Relaxed structures from a DFT study of the fcc Rh(111) / about 10 Å of melt-quenched TaN / fcc Rh(111) junction

They can include metastable forms and reference structures, such as a clean host or a free molecule. Learned potentials proposed many of the starting structures, and made any amorphous part.

The stack (N31Rh120Ta31), relaxed in r2SCAN under constraints:
182
Lattice="9.31 0 0 -4.655 8.0626 0 0 0 43" pbc="T T F"
Rh 3.103 0 6.5
Rh 7.758 0 6.5
Rh 0.776 1.344 6.5
Rh 5.431 1.344 6.5
Rh -1.552 2.688 6.5
Rh 3.103 2.688 6.5
Rh 0.776 4.031 6.5
Rh 5.431 4.031 6.5
Rh -1.552 5.375 6.5
Rh 3.103 5.375 6.5
Rh -3.879 6.719 6.5
Rh 0.776 6.719 6.5
Rh 1.552 0 8.694
Rh 6.207 0 8.694
Rh -0.776 1.344 8.694
Rh 3.879 1.344 8.694
Rh 1.552 2.688 8.694
Rh 6.207 2.688 8.694
Rh -0.776 4.031 8.694
Rh 3.879 4.031 8.694
Rh -3.103 5.375 8.694
Rh 1.552 5.375 8.694
Rh -0.776 6.719 8.694
Rh 3.879 6.719 8.694
Rh 6.977 1.338 10.844
Rh 0.008 2.686 10.841
Rh -2.327 4.037 10.845
Rh 4.656 0.005 10.864
Rh 2.325 1.344 10.857
Rh 4.653 2.696 10.86
Rh 2.335 4.038 10.869
Rh 0.018 5.384 10.867
Rh 4.647 5.368 10.882
Rh -2.324 6.712 10.859
Rh 2.332 6.712 10.878
Rh 4.649 8.051 10.868
Rh 0.766 1.333 13.042
Rh 5.428 1.364 13.024
Rh -1.548 2.696 12.981
Rh 0.791 4.048 13.036
Rh -1.537 5.381 13.033
Rh -1.561 8.051 13.039
Rh 3.11 2.679 13.057
Rh 5.428 4.035 13.081
Rh -3.873 6.719 13.065
Rh 0.772 6.729 13.101
Rh 3.1 8.053 13.065
Rh 3.104 5.389 13.156
Rh 8.47 1.383 15.235
Rh 1.549 2.717 15.199
Rh 6.204 2.672 15.248
Rh -0.789 4.011 15.173
Rh 3.889 1.306 15.287
Rh -3.065 5.356 15.282
Rh -3.06 8.058 15.304
Rh 1.539 8.06 15.252
Rh 3.877 3.985 15.435
Rh -0.787 6.725 15.416
Rh 3.925 6.725 15.412
Rh 1.518 5.393 15.528
Ta 0.543 1.265 17.351
Ta 4.699 2.323 17.486
Ta -1.182 5.113 17.464
Ta 4.992 5.273 17.538
Ta 2.304 7.028 17.523
N 4.307 7.287 17.46
Ta 1.992 3.917 17.564
Ta -1.617 7.991 17.724
N 2.549 1.922 17.871
N 6.199 0.81 17.985
N 0.005 3.479 18.054
N 6.34 3.765 18.086
Ta 7.481 2.205 18.535
N -2.617 6.252 18.493
N 3.877 3.87 18.742
N -0.065 6.705 18.679
N -0.129 1.264 19.379
Ta -4.103 7.372 19.506
N 2.877 7.239 19.662
Ta 5.669 0.056 19.905
N 2.384 0.205 19.961
Ta 2.934 2.275 19.957
Ta 2.986 5.297 20.018
N 5.008 1.942 20.061
Ta 0.291 3.471 20.098
Ta 5.698 3.929 20.172
Ta -1.3 6.454 20.322
N -1.689 3 20.533
Ta 8.167 1.061 21.251
N 1.341 2.297 21.393
N -2.756 5.332 21.417
N 0.144 4.93 21.454
N 4.076 3.73 21.587
N -4.346 7.662 21.696
N -0.663 7.817 21.785
N 6.385 0.38 21.95
N 2.712 5.853 22.006
Ta 2.063 0.608 22.168
Ta 4.682 1.797 22.159
Ta 2.155 3.912 22.528
Ta 0.809 6.511 22.548
Ta 4.724 5.613 22.586
Ta -1.58 4.108 22.677
N -1.198 2.159 23.056
N 6.013 4.188 23.698
N -0.736 5.719 23.892
Ta 6.813 0.73 23.984
N 2.527 0.576 24.154
N 4.888 1.631 24.245
N 1.076 3.133 24.175
N 3.162 4.574 24.287
N 5.356 6.458 24.341
N 1.487 6.922 24.537
N 8.478 0.31 24.939
Ta 2.998 2.519 25.002
Ta 1.017 4.955 25.115
Ta -0.515 2.361 25.162
Ta -2.29 5.541 25.212
Ta -0.402 7.761 25.162
Ta 3.469 6.351 25.346
Ta 5.889 3.032 25.385
Ta 1.124 0.063 25.469
Rh 4.509 0.837 27.343
Rh -0.137 3.566 27.346
Rh -0.171 6.164 27.322
Rh 2.137 2.118 27.356
Rh 4.464 3.497 27.424
Rh 2.193 4.859 27.404
Rh 6.894 2.13 27.52
Rh 4.545 6.201 27.518
Rh -2.392 7.485 27.517
Rh 2.184 7.551 27.539
Rh -0.179 0.892 27.593
Rh -2.514 4.767 27.555
Rh 2.963 0.804 29.689
Rh 5.28 2.141 29.716
Rh 0.63 2.155 29.709
Rh -1.681 3.463 29.733
Rh 2.939 3.469 29.701
Rh 0.644 4.839 29.706
Rh 5.268 4.808 29.732
Rh -1.694 6.132 29.74
Rh 2.954 6.171 29.704
Rh -4.004 7.516 29.746
Rh 0.604 7.506 29.68
Rh 7.598 0.758 29.771
Rh 1.41 0.798 31.916
Rh 6.046 0.793 31.914
Rh -0.926 2.128 31.921
Rh 3.734 2.136 31.912
Rh 1.402 3.476 31.901
Rh 6.059 3.478 31.927
Rh -0.919 4.815 31.914
Rh 3.72 4.822 31.903
Rh -3.249 6.166 31.919
Rh 1.404 6.171 31.91
Rh -0.919 7.512 31.9
Rh 3.735 7.506 31.928
Rh -0.147 0.793 34.079
Rh 4.508 0.793 34.079
Rh 2.181 2.137 34.079
Rh 6.836 2.137 34.079
Rh -0.147 3.48 34.079
Rh 4.508 3.48 34.079
Rh -2.474 4.824 34.079
Rh 2.181 4.824 34.079
Rh -0.147 6.168 34.079
Rh 4.508 6.168 34.079
Rh -2.474 7.512 34.079
Rh 2.181 7.512 34.079
Rh 2.957 0.793 36.273
Rh 7.612 0.793 36.273
Rh 0.629 2.137 36.273
Rh 5.284 2.137 36.273
Rh -1.698 3.48 36.273
Rh 2.957 3.48 36.273
Rh 0.629 4.824 36.273
Rh 5.284 4.824 36.273
Rh -1.698 6.168 36.273
Rh 2.957 6.168 36.273
Rh -4.026 7.512 36.273
Rh 0.629 7.512 36.273

The stack (N31Rh120Ta31), relaxed in r2SCAN under constraints:
182
Lattice="9.31 0 0 -4.655 8.0626 0 0 0 43" pbc="T T F"
Rh 3.103 0 6.5
Rh 7.758 0 6.5
Rh 0.776 1.344 6.5
Rh 5.431 1.344 6.5
Rh -1.552 2.688 6.5
Rh 3.103 2.688 6.5
Rh 0.776 4.031 6.5
Rh 5.431 4.031 6.5
Rh -1.552 5.375 6.5
Rh 3.103 5.375 6.5
Rh -3.879 6.719 6.5
Rh 0.776 6.719 6.5
Rh 1.552 0 8.694
Rh 6.207 0 8.694
Rh -0.776 1.344 8.694
Rh 3.879 1.344 8.694
Rh 1.552 2.688 8.694
Rh 6.207 2.688 8.694
Rh -0.776 4.031 8.694
Rh 3.879 4.031 8.694
Rh -3.103 5.375 8.694
Rh 1.552 5.375 8.694
Rh -0.776 6.719 8.694
Rh 3.879 6.719 8.694
Rh 4.667 -0.001 10.85
Rh -2.326 6.721 10.838
Rh 9.301 0.009 10.851
Rh 6.985 1.346 10.876
Rh 2.331 1.355 10.85
Rh -0.006 2.687 10.868
Rh 4.665 2.685 10.875
Rh 2.334 4.028 10.863
Rh 6.974 4.022 10.859
Rh 0.001 5.371 10.858
Rh 4.65 5.372 10.864
Rh 2.336 6.72 10.872
Rh 3.127 0.011 13.004
Rh 0.762 1.358 13.037
Rh 0.78 4.033 13.044
Rh -1.561 5.363 13.021
Rh 0.78 6.72 13.05
Rh 5.417 6.734 12.99
Rh 7.74 0.012 13.101
Rh 5.442 1.345 13.085
Rh -1.553 2.695 13.102
Rh 3.127 2.69 13.082
Rh 5.395 4.026 13.099
Rh 3.102 5.356 13.076
Rh 1.556 0.024 15.142
Rh -3.118 5.401 15.177
Rh -0.797 6.706 15.212
Rh 3.881 1.3 15.294
Rh 1.569 2.674 15.259
Rh 1.548 5.375 15.257
Rh 3.888 6.746 15.266
Rh 8.523 1.313 15.405
Rh 6.241 2.661 15.384
Rh -0.799 4.05 15.366
Rh 1.562 8.021 15.473
Rh 3.863 4.032 15.631
Ta 0.603 3.64 17.436
Ta 6.611 4.379 17.404
Ta -4.119 7.903 17.392
Ta 2.89 5.943 17.541
Ta 6.777 1.394 17.627
N 3.017 3.936 17.616
Ta -0.473 6.971 17.587
Ta 3.018 1.781 17.689
N 1.047 1.784 18.168
N 5.061 5.85 18.183
N -2.197 7.819 18.196
N 4.975 0.657 18.293
N -1.164 2.894 18.338
N 0.966 5.627 18.365
N 3.381 8.004 18.611
N 5.78 3.122 18.82
N -1.54 5.424 18.752
N 3.38 2.482 19.602
Ta 4.292 4.36 19.559
Ta -3.029 6.539 19.735
Ta -0.113 1.553 19.912
Ta -1.968 3.748 20.146
Ta 5.085 1.456 20.211
Ta 0.329 5.52 20.252
Ta 2.828 7.423 20.595
N 7.145 1.554 20.668
N 0.329 3.53 20.722
N 1.531 0.333 20.802
N 4.534 6.095 20.934
N 0.532 7.571 20.931
N -1.71 5.74 21.134
Ta 2.269 2.251 21.2
N 2.028 5.641 21.443
Ta -1.447 7.709 21.999
Ta 3.621 5.06 22.529
Ta 0.308 0.216 22.616
Ta 6.966 2.098 22.681
N 2.969 7.91 22.821
N 2.46 3.453 22.882
Ta 0.302 3.258 23.031
Ta -2.269 4.976 23.024
Ta 1.148 6.784 22.975
Ta 4.121 2.181 23.151
N 5.439 3.734 23.179
N -0.207 5.34 23.239
N -2.849 7.034 23.402
N 4.378 0.181 23.572
N -0.073 1.531 24.251
N 4.166 5.546 24.631
N 6.482 1.762 24.77
N 1.471 6.8 25.038
N 3.601 2.333 25.134
N 0.737 3.785 25.082
N -2.185 4.864 25.084
Ta 7.794 0.003 25.296
Ta -3.492 6.62 25.394
Ta 5.278 3.749 25.5
Ta 4.899 0.595 25.589
Ta 1.658 1.921 25.603
Ta -1.228 2.942 25.551
Ta 2.488 4.955 25.629
Ta -0.306 5.658 25.584
Rh 1.549 0.223 27.5
Rh 3.873 6.953 27.479
Rh -0.78 1.555 27.609
Rh -0.78 6.994 27.596
Rh 3.854 1.572 27.737
Rh 6.22 2.939 27.721
Rh 3.869 4.274 27.748
Rh -3.141 5.6 27.745
Rh 6.241 0.241 27.765
Rh 1.573 2.969 27.822
Rh -0.76 4.288 27.836
Rh 1.497 5.609 27.837
Rh 3.07 0.277 29.935
Rh -3.902 6.981 29.938
Rh 7.764 0.259 29.981
Rh 0.748 1.594 29.954
Rh 5.416 1.609 29.969
Rh -1.566 2.935 29.995
Rh 3.091 2.962 30.011
Rh 0.754 4.296 30.039
Rh 5.418 4.289 30.002
Rh -1.59 5.654 29.973
Rh 3.098 5.66 29.983
Rh 0.745 7.007 29.984
Rh -0.01 0.261 32.159
Rh 4.628 0.268 32.178
Rh 2.31 1.608 32.179
Rh 6.962 1.602 32.172
Rh -0.016 2.948 32.182
Rh 4.638 2.949 32.178
Rh -2.342 4.299 32.184
Rh 2.309 4.302 32.192
Rh 4.639 5.642 32.174
Rh -0.024 5.652 32.185
Rh -2.346 6.994 32.155
Rh 2.306 6.985 32.176
Rh 1.532 0.264 34.341
Rh 6.187 0.264 34.341
Rh -0.796 1.608 34.341
Rh 3.859 1.608 34.341
Rh 1.532 2.952 34.341
Rh 6.187 2.952 34.341
Rh -0.796 4.295 34.341
Rh 3.859 4.295 34.341
Rh -3.123 5.639 34.341
Rh 1.532 5.639 34.341
Rh -0.796 6.983 34.341
Rh 3.859 6.983 34.341
Rh 3.084 0.264 36.535
Rh 7.739 0.264 36.535
Rh 0.756 1.608 36.535
Rh 5.411 1.608 36.535
Rh -1.571 2.952 36.535
Rh 3.084 2.952 36.535
Rh 0.756 4.295 36.535
Rh 5.411 4.295 36.535
Rh -1.571 5.639 36.535
Rh 3.084 5.639 36.535
Rh -3.899 6.983 36.535
Rh 0.756 6.983 36.535

The stack (N31Rh120Ta31), relaxed in r2SCAN under constraints:
182
Lattice="9.31 0 0 -4.655 8.0626 0 0 0 43" pbc="T T F"
Rh 3.103 0 6.5
Rh 7.758 0 6.5
Rh 0.776 1.344 6.5
Rh 5.431 1.344 6.5
Rh -1.552 2.688 6.5
Rh 3.103 2.688 6.5
Rh 0.776 4.031 6.5
Rh 5.431 4.031 6.5
Rh -1.552 5.375 6.5
Rh 3.103 5.375 6.5
Rh -3.879 6.719 6.5
Rh 0.776 6.719 6.5
Rh 1.552 0 8.694
Rh 6.207 0 8.694
Rh -0.776 1.344 8.694
Rh 3.879 1.344 8.694
Rh 1.552 2.688 8.694
Rh 6.207 2.688 8.694
Rh -0.776 4.031 8.694
Rh 3.879 4.031 8.694
Rh -3.103 5.375 8.694
Rh 1.552 5.375 8.694
Rh -0.776 6.719 8.694
Rh 3.879 6.719 8.694
Rh 9.302 0.005 10.844
Rh 4.658 5.372 10.846
Rh 2.318 6.722 10.847
Rh 4.655 0.004 10.858
Rh 2.33 1.343 10.851
Rh 6.979 1.358 10.857
Rh 0.001 2.694 10.865
Rh 4.665 2.695 10.859
Rh -2.327 4.03 10.875
Rh 2.329 4.034 10.858
Rh -0.002 5.373 10.88
Rh -2.324 6.713 10.858
Rh 7.744 0.008 13.009
Rh 0.76 1.333 13.04
Rh 3.11 2.693 13.006
Rh 3.086 5.383 13.031
Rh -3.863 6.706 13.015
Rh -1.563 8.04 13.038
Rh 5.434 1.338 13.053
Rh -1.547 2.695 13.098
Rh 0.789 4.028 13.097
Rh 5.439 4.032 13.095
Rh -1.545 5.36 13.114
Rh 0.762 6.712 13.078
Rh 3.909 6.73 15.135
Rh 3.919 1.353 15.175
Rh 1.619 2.625 15.217
Rh 6.213 0.027 15.301
Rh 3.896 4.078 15.31
Rh -3.151 8.025 15.318
Rh 8.438 1.302 15.362
Rh -0.731 3.964 15.375
Rh -3.107 5.382 15.355
Rh 1.597 5.475 15.429
Rh -0.759 6.715 15.372
Rh 6.183 2.665 15.484
N 2.384 2.151 17.222
Ta 2.938 0.067 17.412
N -0.346 3.523 17.413
Ta 0.466 1.5 17.488
Ta 4.415 2.716 17.453
Ta 1.658 4.047 17.479
Ta 4.054 6.059 17.5
Ta -1.992 4.761 17.591
Ta 0.802 6.856 17.631
Ta 6.903 1.3 17.75
N 4.831 0.766 18.221
N 2.771 7.381 18.33
N -1.107 6.394 18.432
N 3.479 4.328 18.471
N 6.328 3.148 18.585
N 5.665 5.695 18.617
N 1.497 0.312 18.916
N 1.101 5.391 19.061
N -0.755 1.549 19.212
Ta 5 4.15 19.946
Ta 4.474 1.085 20.277
N 2.992 2.51 20.345
Ta -3.335 6.85 20.295
Ta 1.108 1.799 20.371
Ta 7.511 2.908 20.433
Ta 2.263 4.473 20.429
Ta -0.421 5.808 20.39
Ta 3.113 7.827 20.351
N 3.986 5.815 20.72
N 0.191 3.652 20.852
N -2.348 4.934 20.856
N -1.484 7.663 21.009
N 5.517 2.621 21.229
N 1.187 7.693 21.16
N 7.897 1.377 21.724
N 1.266 1.635 22.425
N 2.295 4.62 22.415
N -3.521 6.809 22.457
Ta 6.066 1.292 22.638
N -0.263 5.497 22.667
Ta 1.435 6.484 22.799
Ta 2.717 0.266 22.92
Ta 9.077 0.27 22.99
Ta 0.28 3.433 23.007
Ta -2.222 5.249 23.015
Ta 4.113 5.441 22.951
N 5.662 4.363 24.152
N 3.155 1.712 24.422
N -0.563 1.903 24.411
N -1.683 6.853 24.447
N 5.897 1.617 24.618
N 4.033 6.865 24.57
N 1.161 4.04 24.753
N 1.244 6.877 24.816
Ta 7.272 3.192 25.195
Ta 4.394 0.249 25.336
Ta 4.399 3.154 25.253
Ta -0.291 5.449 25.343
Ta 7.405 0.302 25.392
Ta 1.356 2.018 25.389
Ta 2.613 5.417 25.481
Ta -3.466 6.825 25.527
Rh -1.145 4.262 27.407
Rh 1.188 0.274 27.479
Rh 3.541 1.579 27.479
Rh 8.136 1.612 27.53
Rh 5.824 2.939 27.536
Rh 3.517 4.221 27.513
Rh -1.104 6.957 27.52
Rh 5.825 0.246 27.643
Rh 5.841 5.57 27.6
Rh 3.48 6.958 27.598
Rh 1.179 2.923 27.703
Rh 1.141 5.597 27.701
Rh 2.706 0.239 29.783
Rh 7.392 0.245 29.835
Rh 0.383 1.584 29.828
Rh 5.05 1.59 29.815
Rh 2.721 2.928 29.838
Rh 7.374 2.922 29.824
Rh 5.04 4.261 29.835
Rh -1.941 5.607 29.806
Rh 2.729 5.618 29.847
Rh 0.393 6.967 29.841
Rh 5.052 6.951 29.815
Rh 0.373 4.276 29.858
Rh 4.262 0.243 32.017
Rh 8.933 0.242 32.015
Rh 1.945 1.581 32.022
Rh 6.593 1.582 32.022
Rh -0.386 2.934 32.029
Rh 4.27 2.92 32.023
Rh 1.946 4.274 32.034
Rh 6.602 4.27 32.022
Rh -0.391 5.625 32.029
Rh 4.277 5.612 32.02
Rh -2.708 6.962 32.016
Rh 1.941 6.965 32.026
Rh 1.167 0.241 34.186
Rh 5.822 0.241 34.186
Rh 3.494 1.584 34.186
Rh 8.149 1.584 34.186
Rh 1.167 2.928 34.186
Rh 5.822 2.928 34.186
Rh -1.16 4.272 34.186
Rh 3.495 4.272 34.186
Rh 1.167 5.616 34.186
Rh 5.822 5.616 34.186
Rh -1.16 6.96 34.186
Rh 3.495 6.96 34.186
Rh 2.719 0.241 36.38
Rh 7.374 0.241 36.38
Rh 0.391 1.584 36.38
Rh 5.046 1.584 36.38
Rh 2.719 2.928 36.38
Rh 7.374 2.928 36.38
Rh 0.391 4.272 36.38
Rh 5.046 4.272 36.38
Rh -1.936 5.616 36.38
Rh 2.719 5.616 36.38
Rh 0.391 6.96 36.38
Rh 5.046 6.96 36.38

One of the parted halves (N31Rh72Ta31), relaxed in r2SCAN with the first 24 atoms held:
134
Lattice="9.31 0 0 -4.655 8.0626 0 0 0 43" pbc="T T F"
Rh 3.103 0 6.5
Rh 7.758 0 6.5
Rh 0.776 1.344 6.5
Rh 5.431 1.344 6.5
Rh -1.552 2.688 6.5
Rh 3.103 2.688 6.5
Rh 0.776 4.031 6.5
Rh 5.431 4.031 6.5
Rh -1.552 5.375 6.5
Rh 3.103 5.375 6.5
Rh -3.879 6.719 6.5
Rh 0.776 6.719 6.5
Rh 1.552 0 8.694
Rh 6.207 0 8.694
Rh -0.776 1.344 8.694
Rh 3.879 1.344 8.694
Rh 1.552 2.688 8.694
Rh 6.207 2.688 8.694
Rh -0.776 4.031 8.694
Rh 3.879 4.031 8.694
Rh -3.103 5.375 8.694
Rh 1.552 5.375 8.694
Rh -0.776 6.719 8.694
Rh 3.879 6.719 8.694
Rh 9.302 0.005 10.844
Rh 4.658 5.372 10.846
Rh 2.318 6.722 10.847
Rh 4.656 0.004 10.858
Rh 2.33 1.343 10.852
Rh 6.979 1.359 10.857
Rh 0.001 2.694 10.865
Rh 4.666 2.695 10.859
Rh -2.327 4.03 10.875
Rh 2.329 4.034 10.858
Rh -0.002 5.373 10.881
Rh -2.324 6.712 10.858
Rh 7.745 0.008 13.01
Rh 0.761 1.334 13.041
Rh 3.111 2.693 13.007
Rh 3.086 5.384 13.031
Rh -3.862 6.707 13.016
Rh -1.562 8.04 13.038
Rh 5.435 1.338 13.052
Rh -1.546 2.696 13.099
Rh 0.789 4.028 13.098
Rh 5.44 4.033 13.095
Rh -1.545 5.36 13.115
Rh 0.762 6.712 13.079
Rh 3.909 6.73 15.135
Rh 3.92 1.353 15.175
Rh 1.62 2.626 15.219
Rh 6.213 0.028 15.302
Rh 3.897 4.079 15.306
Rh -3.151 8.026 15.318
Rh 8.438 1.303 15.362
Rh -0.73 3.965 15.377
Rh -3.106 5.383 15.357
Rh 1.598 5.476 15.431
Rh -0.759 6.715 15.373
Rh 6.184 2.665 15.483
N 2.383 2.154 17.223
Ta 2.937 0.071 17.411
Ta 4.414 2.72 17.45
N -0.351 3.523 17.416
Ta 0.464 1.504 17.488
Ta 1.654 4.05 17.481
Ta 4.051 6.066 17.502
Ta -1.995 4.768 17.591
Ta 0.799 6.859 17.632
Ta 6.904 1.303 17.75
N 4.832 0.771 18.222
N 2.767 7.384 18.335
N -1.11 6.399 18.434
N 3.478 4.333 18.466
N 6.329 3.15 18.584
N 5.663 5.696 18.618
N 1.498 0.316 18.915
N 1.097 5.394 19.061
N -0.755 1.551 19.216
Ta 4.998 4.148 19.943
Ta 4.461 1.087 20.271
N 3.001 2.527 20.344
Ta -3.338 6.851 20.297
Ta 1.116 1.806 20.366
Ta 7.513 2.91 20.438
Ta 2.262 4.483 20.432
Ta -0.415 5.822 20.398
Ta 3.115 7.827 20.358
N 3.981 5.809 20.721
N 0.186 3.658 20.85
N -2.347 4.937 20.854
N -1.499 7.68 21.02
N 5.513 2.621 21.225
N 1.173 7.684 21.155
N 7.899 1.38 21.726
N 1.258 1.642 22.41
N 2.294 4.62 22.43
N -3.528 6.799 22.451
Ta 6.069 1.283 22.623
N -0.268 5.501 22.664
Ta 1.43 6.481 22.795
Ta 2.693 0.274 22.943
Ta 9.079 0.267 22.991
Ta 0.284 3.435 23.007
Ta -2.226 5.249 23.015
Ta 4.123 5.431 22.959
N 5.655 4.349 24.137
N 3.122 1.697 24.433
N -0.559 1.913 24.402
N -1.704 6.85 24.459
N 5.882 1.62 24.597
N 4.032 6.856 24.562
N 1.137 4.044 24.768
N 1.228 6.876 24.815
Ta 4.367 3.134 25.245
Ta 7.263 3.164 25.191
Ta 4.382 0.246 25.366
Ta 7.39 0.289 25.4
Ta -0.291 5.458 25.381
Ta 1.334 2.09 25.471
Ta 2.62 5.444 25.51
Ta -3.472 6.8 25.596
Rh 3.494 1.572 27.411
Rh 8.101 1.601 27.424
Rh 5.802 2.918 27.391
Rh -1.187 4.237 27.356
Rh 1.134 0.261 27.463
Rh 3.488 4.21 27.459
Rh -1.141 6.95 27.453
Rh 3.433 6.957 27.536
Rh 5.811 0.241 27.594
Rh 5.795 5.521 27.565
Rh 1.116 5.578 27.642
Rh 1.14 2.925 27.713

One of the parted halves (Rh48), relaxed in r2SCAN with the first 24 atoms held:
48
Lattice="9.31 0 0 -4.655 8.0626 0 0 0 43" pbc="T T F"
Rh 1.167 0.241 34.186
Rh 5.822 0.241 34.186
Rh 3.494 1.584 34.186
Rh 8.149 1.584 34.186
Rh 1.167 2.928 34.186
Rh 5.822 2.928 34.186
Rh -1.16 4.272 34.186
Rh 3.495 4.272 34.186
Rh 1.167 5.616 34.186
Rh 5.822 5.616 34.186
Rh -1.16 6.96 34.186
Rh 3.495 6.96 34.186
Rh 2.719 0.241 36.38
Rh 7.374 0.241 36.38
Rh 0.391 1.584 36.38
Rh 5.046 1.584 36.38
Rh 2.719 2.928 36.38
Rh 7.374 2.928 36.38
Rh 0.391 4.272 36.38
Rh 5.046 4.272 36.38
Rh -1.936 5.616 36.38
Rh 2.719 5.616 36.38
Rh 0.391 6.96 36.38
Rh 5.046 6.96 36.38
Rh 2.718 0.241 29.874
Rh 7.372 0.24 29.874
Rh 0.39 1.584 29.874
Rh 5.045 1.584 29.874
Rh 2.718 2.928 29.874
Rh 7.372 2.928 29.874
Rh 0.39 4.272 29.874
Rh 5.045 4.272 29.874
Rh -1.937 5.615 29.874
Rh 2.718 5.615 29.874
Rh 0.39 6.959 29.874
Rh 5.045 6.959 29.874
Rh 4.271 0.241 32.037
Rh 8.926 0.24 32.037
Rh 1.943 1.584 32.037
Rh 6.598 1.584 32.037
Rh -0.384 2.928 32.037
Rh 4.271 2.928 32.037
Rh 1.943 4.272 32.037
Rh 6.598 4.272 32.037
Rh -0.384 5.615 32.037
Rh 4.271 5.616 32.037
Rh -2.712 6.959 32.037
Rh 1.943 6.959 32.037

One of the parted halves (Rh48, net moment 0.6 μB), relaxed in r2SCAN with the first 24 atoms held:
48
Lattice="9.31 0 0 -4.655 8.0626 0 0 0 43" pbc="T T F"
Rh 1.167 0.241 34.186
Rh 5.822 0.241 34.186
Rh 3.494 1.584 34.186
Rh 8.149 1.584 34.186
Rh 1.167 2.928 34.186
Rh 5.822 2.928 34.186
Rh -1.16 4.272 34.186
Rh 3.495 4.272 34.186
Rh 1.167 5.616 34.186
Rh 5.822 5.616 34.186
Rh -1.16 6.96 34.186
Rh 3.495 6.96 34.186
Rh 2.719 0.241 36.38
Rh 7.374 0.241 36.38
Rh 0.391 1.584 36.38
Rh 5.046 1.584 36.38
Rh 2.719 2.928 36.38
Rh 7.374 2.928 36.38
Rh 0.391 4.272 36.38
Rh 5.046 4.272 36.38
Rh -1.936 5.616 36.38
Rh 2.719 5.616 36.38
Rh 0.391 6.96 36.38
Rh 5.046 6.96 36.38
Rh 2.719 0.241 29.86
Rh 7.375 0.241 29.86
Rh 0.392 1.584 29.86
Rh 5.047 1.584 29.86
Rh 2.718 2.928 29.86
Rh 7.374 2.928 29.86
Rh 0.393 4.273 29.86
Rh 5.047 4.272 29.86
Rh -1.935 5.616 29.861
Rh 2.719 5.615 29.86
Rh 0.391 6.96 29.86
Rh 5.046 6.959 29.86
Rh 4.27 0.241 32.025
Rh 8.925 0.241 32.025
Rh 1.942 1.584 32.025
Rh 6.597 1.584 32.025
Rh -0.385 2.928 32.025
Rh 4.27 2.928 32.025
Rh 1.943 4.272 32.025
Rh 6.598 4.272 32.025
Rh -0.385 5.616 32.025
Rh 4.27 5.616 32.025
Rh -2.713 6.959 32.025
Rh 1.942 6.96 32.025

One of the parted halves (N31Rh72Ta31), relaxed in r2SCAN with the first 24 atoms held:
134
Lattice="9.31 0 0 -4.655 8.0626 0 0 0 43" pbc="T T F"
Rh 3.103 0 6.5
Rh 7.758 0 6.5
Rh 0.776 1.344 6.5
Rh 5.431 1.344 6.5
Rh -1.552 2.688 6.5
Rh 3.103 2.688 6.5
Rh 0.776 4.031 6.5
Rh 5.431 4.031 6.5
Rh -1.552 5.375 6.5
Rh 3.103 5.375 6.5
Rh -3.879 6.719 6.5
Rh 0.776 6.719 6.5
Rh 1.552 0 8.694
Rh 6.207 0 8.694
Rh -0.776 1.344 8.694
Rh 3.879 1.344 8.694
Rh 1.552 2.688 8.694
Rh 6.207 2.688 8.694
Rh -0.776 4.031 8.694
Rh 3.879 4.031 8.694
Rh -3.103 5.375 8.694
Rh 1.552 5.375 8.694
Rh -0.776 6.719 8.694
Rh 3.879 6.719 8.694
Rh 6.977 1.339 10.845
Rh 0.008 2.687 10.841
Rh -2.327 4.037 10.846
Rh 4.656 0.005 10.864
Rh 2.325 1.344 10.857
Rh 4.653 2.696 10.86
Rh 2.335 4.038 10.87
Rh 0.018 5.384 10.866
Rh 4.647 5.368 10.881
Rh -2.323 6.712 10.859
Rh 2.333 6.712 10.877
Rh 4.65 8.051 10.868
Rh 0.766 1.333 13.042
Rh 5.428 1.364 13.024
Rh -1.549 2.696 12.983
Rh 0.791 4.049 13.036
Rh -1.537 5.381 13.032
Rh -1.56 8.052 13.04
Rh 3.11 2.679 13.057
Rh 5.428 4.034 13.081
Rh -3.872 6.719 13.062
Rh 0.773 6.729 13.098
Rh 3.1 8.054 13.064
Rh 3.104 5.389 13.157
Rh 8.471 1.383 15.238
Rh 1.55 2.716 15.199
Rh -0.789 4.01 15.173
Rh 1.539 8.059 15.248
Rh 3.893 1.308 15.29
Rh 6.203 2.67 15.253
Rh -3.066 5.354 15.278
Rh -3.062 8.059 15.303
Rh 3.877 3.981 15.433
Rh -0.787 6.723 15.409
Rh 3.924 6.722 15.406
Rh 1.52 5.396 15.528
Ta 0.544 1.27 17.355
Ta 4.695 2.325 17.507
Ta -1.191 5.119 17.463
Ta 4.989 5.277 17.529
Ta 2.317 7.042 17.519
N 4.314 7.29 17.458
Ta 1.989 3.92 17.562
Ta -1.62 7.987 17.705
N 2.555 1.918 17.874
N 6.219 0.82 17.993
N 0.005 3.491 18.051
N 6.328 3.774 18.086
Ta 7.485 2.235 18.547
N -2.623 6.261 18.484
N 3.857 3.883 18.745
N -0.091 6.73 18.671
N -0.123 1.272 19.374
Ta -4.106 7.368 19.512
N 2.897 7.253 19.666
Ta 5.671 0.058 19.903
N 2.372 0.209 19.977
N 4.977 1.942 20.022
Ta 2.894 2.274 19.97
Ta 2.947 5.304 20.027
Ta 0.317 3.506 20.097
Ta 5.639 3.951 20.162
Ta -1.312 6.476 20.333
N -1.692 3.03 20.53
Ta 8.185 1.06 21.239
N 1.304 2.286 21.408
N -2.824 5.356 21.388
N 4.02 3.727 21.582
N 0.08 4.876 21.572
N -4.358 7.655 21.719
N -0.679 7.837 21.811
N 6.386 0.406 21.931
N 2.695 5.855 22.002
Ta 4.678 1.808 22.136
Ta 2.049 0.619 22.214
Ta 2.097 3.923 22.534
Ta -1.653 4.023 22.511
Ta 0.815 6.535 22.528
Ta 4.69 5.614 22.648
N -1.226 2.167 23.035
N 6.042 4.22 23.758
N -0.707 5.79 23.934
Ta 6.85 0.757 23.998
N 2.495 0.614 24.217
N 4.9 1.693 24.198
N 1.025 3.169 24.202
N 3.145 4.605 24.272
N 5.355 6.484 24.405
N 1.504 6.941 24.468
N 8.52 0.365 24.901
Ta 2.972 2.558 24.987
Ta 1.007 5.011 25.097
Ta -2.273 5.541 25.13
Ta -0.356 7.854 25.157
Ta -0.554 2.422 25.266
Ta 5.872 3.018 25.435
Ta 3.47 6.396 25.401
Ta 1.105 0.096 25.585
Rh 2.061 7.945 27.134
Rh 4.389 1.22 27.217
Rh 2.024 2.478 27.238
Rh 4.309 3.877 27.208
Rh -0.235 6.506 27.234
Rh -0.24 3.905 27.267
Rh -2.647 5.1 27.43
Rh 2.08 5.253 27.375
Rh -0.226 1.19 27.635
Rh 6.818 2.467 27.595
Rh 4.433 6.57 27.611
Rh -2.458 7.849 27.653
